Relaxed crystal structures

YO(OH) (P21/m), relaxed in PBE0:
{"group": "P2_1/m", "cell": {"a": 4.297, "b": 3.64, "c": 5.958, "beta": 108.93}, "sites": [["Y", "2e", 0.1687, 0.25, 0.3118], ["O", "2e", 0.7344, 0.25, 0.4499], ["O", "2e", 0.7515, 0.25, 0.9378], ["H", "2e", 0.523, 0.25, 0.9235]]}

AlO(OH) (Pmn21), relaxed in PBE0:
{"group": "Pmn2_1", "cell": {"a": 2.828, "b": 4.231, "c": 4.715}, "sites": [["Al", "2a", 0, 0.2781, 0], ["O", "2a", 0, 0.4999, 0.3408], ["O", "2a", 0, -0.0021, 0.6444], ["H", "2a", 0, 0.1899, 0.5178]]}

AlO(OH) (Cmc21), relaxed in PBE0:
{"group": "Cmc2_1", "cell": {"a": 2.863, "b": 12.155, "c": 3.696}, "sites": [["Al", "4a", 0, 0.682, 0.25], ["O", "4a", 0, 0.2899, 0.2505], ["O", "4a", 0, 0.0806, 0.2459], ["H", "4a", 0, 0.0241, 0.4358]]}

ScO(OH) (Pmn21), relaxed in PBE0:
{"group": "Pmn2_1", "cell": {"a": 3.195, "b": 4.608, "c": 5.139}, "sites": [["Sc", "2a", 0, 0.2824, 0], ["O", "2a", 0, 0.4913, 0.3497], ["O", "2a", 0, 0.0067, 0.6414], ["H", "2a", 0, 0.1775, 0.5242]]}

AlO(OH) (Cm), relaxed in PBE0:
{"group": "Cm", "cell": {"a": 14.141, "b": 2.837, "c": 4.305, "beta": 92.5}, "sites": [["Al", "2a", 0.0964, 0.5, 0.972], ["Al", "2a", 0.9086, 0, 0.0534], ["Al", "2a", 0.258, 0, 0.538], ["O", "2a", 0.1387, 0, 0.7406], ["O", "2a", 0.8702, 0.5, 0.2933], ["O", "2a", 0.0415, 0, 0.2189], ["O", "2a", 0.9675, 0.5, 0.8105], ["O", "2a", 0.2062, 0.5, 0.258], ["O", "2a", 0.3038, 0.5, 0.779], ["H", "2a", 0.0695, 0, 0.4365], ["H", "2a", 0.9393, 0.5, 0.5918], ["H", "2a", 0.2487, 0.5, 0.0734]]}

HBO2 (Cc), relaxed in PBE0:
{"group": "Cc", "cell": {"a": 6.579, "b": 5.887, "c": 4.535, "beta": 140.44}, "sites": [["B", "4a", 0, 0.8944, 0], ["O", "4a", 0.6509, 0.8401, 0.5908], ["O", "4a", 0.1024, 0.9426, 0.4065], ["H", "4a", 0.497, 0.9567, 0.355]]}

HeSiO2 (Ima2), relaxed in PBE0:
{"group": "Ima2", "cell": {"a": 5.237, "b": 7.379, "c": 5.207}, "sites": [["He", "4b", 0.25, 0.1306, 0], ["Si", "4b", 0.25, 0.6249, 0], ["O", "4a", 0, 0, 0.5191], ["O", "4b", 0.25, 0.731, 0.731]]}

HeSiO2 (I-42d), relaxed in PBE0:
{"group": "I-42d", "cell": {"a": 5.223, "c": 7.397}, "sites": [["Si", "4a", 0, 0, 0], ["He", "4b", 0, 0, 0.5], ["O", "8d", 0.0223, 0.25, 0.125]]}

HeSiO2 (P3121), relaxed in PBE0:
{"group": "P3_121", "cell": {"a": 5.031, "c": 5.691}, "sites": [["Si", "3a", 0.4844, 0, "1/3"], ["O", "6c", 0.4233, 0.2438, 0.1921], ["He", "3b", 0.3691, 0, "5/6"]]}

HeSiO2 (R32), relaxed in PBE0:
{"group": "R32", "cell": {"a": 5.208, "c": 12.837}, "sites": [["Si", "6c", 0, 0, 0.1249], ["O", "3a", 0, 0, 0], ["O", "9e", 0.5325, 0, 0.5], ["He", "6c", 0, 0, 0.3706]]}

HeSiO2 (P-4m2), relaxed in PBE0:
{"group": "P-4m2", "cell": {"a": 2.814, "c": 8.009}, "sites": [["Si", "1a", 0, 0, 0], ["O", "2g", 0, 0.5, 0.1049], ["He", "1c", 0.5, 0.5, 0.5]]}
